Relaxed structures: Fm-3m NdSb(100) on Fm-3m CoSi2(111)

3 cells of NdSb(100) on 5 of CoSi2(111), with [001] along [1-21]; the film is strained by +1.8% and −2.1% in the plane and +0.3% along its normal. The learned potential PET-MAD placed the film on the substrate, for up to three pairs of terminations. DFT then relaxed up to 6 Å on each side of the interface, with the rest of the substrate held and the rest of the film rigid, and the same atoms of each slab alone.

The strained slab of Fm-3m NdSb(100) alone (12 Nd and 12 Sb atoms), relaxed in r2SCAN+rVV10:
24
Lattice="0 6.5009 0 -9.3832 -3.2504 0 0 0 23.04" pbc="T T F"
Sb -8.14 -0.383 6.707
Sb -1.885 -0.383 6.707
Sb -5.012 2.867 6.707
Nd -5.012 -0.383 6.89
Nd -8.14 2.867 6.89
Nd -1.885 2.867 6.89
Nd -8.141 -0.389 9.946
Nd -1.885 -0.389 9.946
Nd -5.013 2.862 9.946
Sb -5.013 -0.388 9.994
Sb -8.14 2.862 9.994
Sb -1.885 2.862 9.994
Sb -8.142 -0.394 13.145
Sb -1.886 -0.394 13.145
Sb -5.014 2.856 13.145
Nd -5.014 -0.396 13.167
Nd -8.141 2.855 13.167
Nd -1.886 2.854 13.167
Nd -8.137 -0.391 16.318
Nd -1.881 -0.391 16.318
Nd -5.009 2.86 16.318
Sb -5.009 -0.389 16.492
Sb -8.137 2.861 16.492
Sb -1.882 2.861 16.492
